Orthorhombic Cu2SnO2Te from first principles

Cu2SnO2Te was derived from Ag2SnS2Te (Imm2; itself a constructed crystal) by replacing Ag by Cu, then replacing S by O.

How was it computed?
r2SCAN: meta-GGA DFT (our DFT code), gave the structure
PBEsol: plane-wave DFT (our DFT code), relaxed for itself
PBEsol+U: plane-wave DFT (VASP; U = 7 eV on Cu d), at the r2SCAN geometry

Computing times, on virtual CPUs of a shared AMD EPYC server
Method | k-points | One run
r2SCAN (our DFT code) | 11×11×11 | 3.4 min on 1 CPU
r2SCAN (VASP) | 11×11×11 | not given
PBEsol (our DFT code) | 11×11×11 | 1.9 min on 1 CPU
PBEsol+U (VASP) | 11×11×11 | not given
r2SCAN (our DFT code, second run) | 11×11×11 | 1.7 min on 1 CPU
HSE06 (our DFT code) | 10×10×10 | 2.3 min on 12 CPUs
One run is the wall time to compute the 6-atom cell from scratch, at fixed geometry with those k-points, plus any analysis of its bands, orbitals and charges, which differs between methods.

A machine-learned potential finds that this structure, once disturbed, distorts and gains at least 113 meV per atom. The density of states is a broadened average over interpolated bands, and can be 20% or more from the value at the Fermi level itself.

Where are the atoms?
{"space_group": "Imm2 (No. 44)", "abc_angstrom": [3.808, 10.908, 4.963], "angles": [90, 90, 90], "sites": [["O", "4d", 0, 0.1791, 0.2833], ["Cu", "4d", 0, 0.2992, 0.9777], ["Sn", "2a", 0, 0, 0.166], ["Te", "2b", 0, 0.5, 0.2509]]}

What does the calculation predict?
Property | r2SCAN | PBEsol | PBEsol+U
Formation energy (eV/atom) | −0.409 | −0.374 | n/a
Volume per atom (Å³) | 17.18 | 16.47 | n/a
Density of states at E_F (states/eV per atom) | 0.46 | 0.73 | 0.19

It has no band gap in r2SCAN, and the states at the Fermi level are mainly Cu d and O p. The machine-learned potential MACE-MPA-0 has no result, as it relaxes the crystal to another structure.